Relaxed structures from a DFT study of the gas-phase addition MoO2Cl2 + N2H4 → MoO(NH2NH)(OH)Cl2

They can include metastable forms and fragments. Learned potentials proposed many of the starting structures.

A free molecule (2 Cl, 4 H, 1 Mo, 2 N and 2 O atoms, singlet), relaxed in ωB97X-D3(BJ):
11
pbc="F F F"
Mo 0.058 0.462 -0.48
Cl -2.213 0.868 -0.824
Cl 0.369 2.508 -1.587
N -0.046 -0.607 1.175
H 0.775 -1.05 1.574
N -0.772 -1.37 0.3
H -1.776 -1.363 0.45
H -0.378 -2.239 -0.052
O 1.371 1.239 0.704
H 1.727 2.036 0.288
O 0.886 -0.484 -1.548

The reactants' complex (2 Cl, 4 H, 1 Mo, 2 N and 2 O atoms, singlet), relaxed in ωB97X-D3(BJ):
11
pbc="F F F"
Mo -0.82 -0.572 -0.85
Cl -2.394 1.052 -0.265
Cl -2.292 -1.517 -2.307
O 0.505 -0.199 -1.796
O -0.424 -1.817 0.192
N 0.241 0.703 0.685
H -0.288 0.716 1.554
H 0.261 1.673 0.379
N 1.594 0.319 1.005
H 1.535 -0.657 1.288
H 2.084 0.299 0.113
